Relaxed surfaces of Mo3Ge (Pm-3n)

Miller indices refer to the conventional cell with roughly a = 4.9 Å. A slab's termination, or an adsorbate's site, needn't be the most stable one. Unless it was free, the lattice is the bulk crystal's, which may come from another functional.

A (100) slab (8 Ge and 24 Mo atoms), relaxed in RPBE:
32
Lattice="7.0466 0 0 0 7.0466 0 0 0 24.5454" pbc="T T F"
Mo 1.762 1.762 7.582
Ge 3.609 3.609 8.343
Ge 6.961 6.961 8.343
Mo 4.357 0.951 8.709
Mo 6.213 2.572 8.709
Mo 0.951 4.357 8.709
Mo 2.572 6.213 8.709
Mo 5.285 5.285 9.572
Mo 1.762 1.762 9.849
Mo 6.197 0.891 11.017
Mo 4.373 2.632 11.017
Mo 2.632 4.373 11.017
Mo 0.891 6.197 11.017
Ge 7.033 3.536 11.071
Ge 3.536 7.033 11.071
Mo 5.285 5.285 12.126
Mo 1.762 1.762 12.42
Ge 0.013 0.013 13.475
Mo 4.414 0.85 13.528
Mo 6.156 2.674 13.528
Ge 3.51 3.51 13.475
Mo 0.85 4.414 13.528
Mo 2.674 6.156 13.528
Mo 5.285 5.285 14.696
Mo 1.762 1.762 14.973
Mo 6.096 0.833 15.837
Mo 4.474 2.69 15.837
Mo 2.69 4.474 15.837
Mo 0.833 6.096 15.837
Ge 3.437 0.086 16.202
Ge 0.086 3.437 16.202
Mo 5.285 5.285 16.963

A (100) slab with N added as an adsorbate (8 Ge, 24 Mo and 1 N atoms), relaxed in RPBE with the first 17 atoms held:
33
Lattice="7.0466 0 0 0 7.0466 0 0 0 24.5454" pbc="T T F"
Mo 1.762 1.762 6.332
Ge 3.609 3.609 7.093
Ge 6.961 6.961 7.093
Mo 4.357 0.951 7.459
Mo 6.213 2.572 7.459
Mo 0.951 4.357 7.459
Mo 2.572 6.213 7.459
Mo 5.285 5.285 8.322
Mo 1.762 1.762 8.599
Mo 6.197 0.891 9.767
Mo 4.373 2.632 9.767
Ge 7.033 3.536 9.821
Mo 2.632 4.373 9.767
Mo 0.891 6.197 9.767
Ge 3.536 7.033 9.821
Mo 5.285 5.285 10.876
Mo 1.762 1.762 11.17
Mo 6.149 2.658 12.245
Ge 3.524 3.524 12.211
Mo 2.658 6.149 12.244
Ge 0.014 0.014 12.264
Mo 4.407 0.852 12.282
Mo 0.852 4.407 12.281
Mo 5.294 5.293 13.459
Mo 1.74 1.739 13.702
Mo 4.427 2.684 14.58
Mo 2.684 4.429 14.579
Mo 6.062 0.866 14.66
Mo 0.864 6.065 14.661
Ge 3.434 0.028 14.871
Ge 0.028 3.435 14.87
Mo 5.319 5.325 15.834
N 6.666 6.665 16.134

A (100) slab with O added as an adsorbate (8 Ge, 24 Mo and 1 O atoms), relaxed in RPBE with the first 17 atoms held:
33
Lattice="7.0466 0 0 0 7.0466 0 0 0 24.5454" pbc="T T F"
Mo 1.762 1.762 6.332
Ge 3.609 3.609 7.093
Ge 6.961 6.961 7.093
Mo 4.357 0.951 7.459
Mo 6.213 2.572 7.459
Mo 0.951 4.357 7.459
Mo 2.572 6.213 7.459
Mo 5.285 5.285 8.322
Mo 1.762 1.762 8.599
Mo 6.197 0.891 9.767
Mo 4.373 2.632 9.767
Ge 7.033 3.536 9.821
Mo 2.632 4.373 9.767
Mo 0.891 6.197 9.767
Ge 3.536 7.033 9.821
Mo 5.285 5.285 10.876
Mo 1.762 1.762 11.17
Mo 6.145 2.654 12.249
Ge 3.517 3.518 12.219
Mo 2.654 6.145 12.249
Ge 0.019 0.019 12.267
Mo 4.413 0.845 12.276
Mo 0.844 4.413 12.276
Mo 5.285 5.286 13.464
Mo 1.757 1.759 13.71
Mo 6.042 0.866 14.637
Mo 4.457 2.682 14.579
Mo 2.681 4.458 14.579
Mo 0.865 6.044 14.637
Ge 3.416 0.053 14.891
Ge 0.051 3.417 14.891
Mo 5.323 5.325 15.758
O 6.737 6.738 16.191

A (221) slab (28 Ge and 84 Mo atoms), relaxed in r2SCAN:
112
Lattice="11.0338 0 0 -4.4135 13.2405 0 0 0 26.0937" pbc="T T F"
Ge 4.344 1.505 7.441
Mo 1.731 1.251 7.478
Mo -0.267 8.005 7.547
Mo -1.221 5.178 7.964
Mo -3.424 11.77 7.97
Ge 3.314 12.128 8.122
Mo 10.051 0.663 8.193
Mo 3.261 3.974 8.161
Ge 5.489 5.52 8.15
Mo 7.943 7.306 8.191
Mo 1.039 10.677 8.197
Mo 0.965 5.771 8.616
Mo -1.25 12.472 8.61
Mo 0.63 2.871 8.847
Mo 6.086 2.844 8.924
Ge 8.794 2.914 8.871
Mo -1.58 9.491 8.85
Ge 6.558 9.513 8.877
Mo 3.836 9.486 8.989
Mo 3.225 6.611 9.397
Mo 1.051 13.231 9.387
Mo 1.165 8.697 9.621
Mo 7.713 5.404 9.683
Mo 5.501 12.032 9.69
Mo 3.289 2.106 9.782
Ge 1.098 0.393 9.898
Ge -1.062 7.007 9.889
Mo 5.447 7.346 10.136
Mo 7.666 0.739 10.163
Mo 5.014 4.362 10.528
Mo -0.572 4.348 10.58
Ge 2.199 4.415 10.61
Mo -2.782 10.987 10.584
Ge -0.005 11.006 10.603
Mo 2.818 11.017 10.554
Mo 9.9 1.496 11
Mo 7.7 8.107 10.971
Mo 3.325 0.191 11.424
Ge 5.516 1.844 11.4
Mo 7.741 3.504 11.367
Mo 1.13 6.842 11.414
Ge 3.314 8.473 11.413
Mo 5.537 10.121 11.375
Mo 1.089 2.219 11.837
Mo -1.118 8.843 11.813
Mo -1.658 5.854 12.227
Mo 3.866 5.883 12.221
Ge 6.624 5.885 12.18
Mo -3.856 12.468 12.245
Mo 1.647 12.507 12.235
Ge 4.423 12.51 12.207
Mo 1.107 9.546 12.636
Mo 3.307 2.936 12.655
Mo 7.711 1.645 13.036
Ge -1.103 3.31 13.047
Mo 5.511 8.279 13.028
Ge -3.31 9.93 13.047
Mo 1.116 4.976 13.058
Mo -1.098 11.582 13.066
Mo 5.52 3.685 13.438
Mo 3.307 10.315 13.458
Mo 8.27 7.393 13.849
Ge 2.203 0.735 13.914
Mo 4.961 0.737 13.872
Mo 10.485 0.766 13.867
Ge -0.01 7.351 13.887
Mo 2.766 7.353 13.859
Mo 7.738 4.401 14.257
Mo 5.532 11.018 14.281
Mo 1.086 3.116 14.727
Ge 3.311 4.777 14.694
Mo 5.502 6.429 14.67
Mo -1.124 9.74 14.719
Ge 1.1 11.388 14.681
Mo 3.283 13.019 14.68
Mo -1.073 5.124 15.094
Mo -3.286 11.753 15.123
Ge 6.628 2.205 15.484
Mo 9.399 2.272 15.514
Mo 1.595 8.844 15.54
Ge 4.418 8.855 15.491
Mo 7.196 8.874 15.51
Mo 3.813 2.258 15.565
Mo 1.161 5.881 15.931
Mo -1.033 12.515 15.958
Ge 7.729 6.227 16.196
Ge 5.475 12.854 16.205
Mo 5.538 4.514 16.312
Mo 1.114 1.216 16.411
Mo -1.087 7.829 16.404
Mo 3.249 11.164 16.473
Mo 5.602 0.009 16.697
Mo 3.362 6.629 16.707
Mo 0.578 10.375 17.105
Ge 0.033 3.706 17.223
Mo 8.197 3.75 17.247
Mo 2.741 3.776 17.169
Ge -2.145 10.348 17.217
Mo 5.994 10.37 17.243
Mo 7.862 0.849 17.477
Mo 5.663 7.388 17.484
Ge 3.339 1.101 17.944
Mo 5.566 2.646 17.933
Mo -1.224 5.957 17.901
Mo 3.375 9.183 17.897
Mo -3.53 12.555 17.903
Ge 1.099 7.732 17.972
Mo 10.048 1.443 18.13
Mo 7.838 8.091 18.124
Mo 4.681 11.855 18.546
Mo 7.096 5.369 18.616
Ge 4.483 5.115 18.652
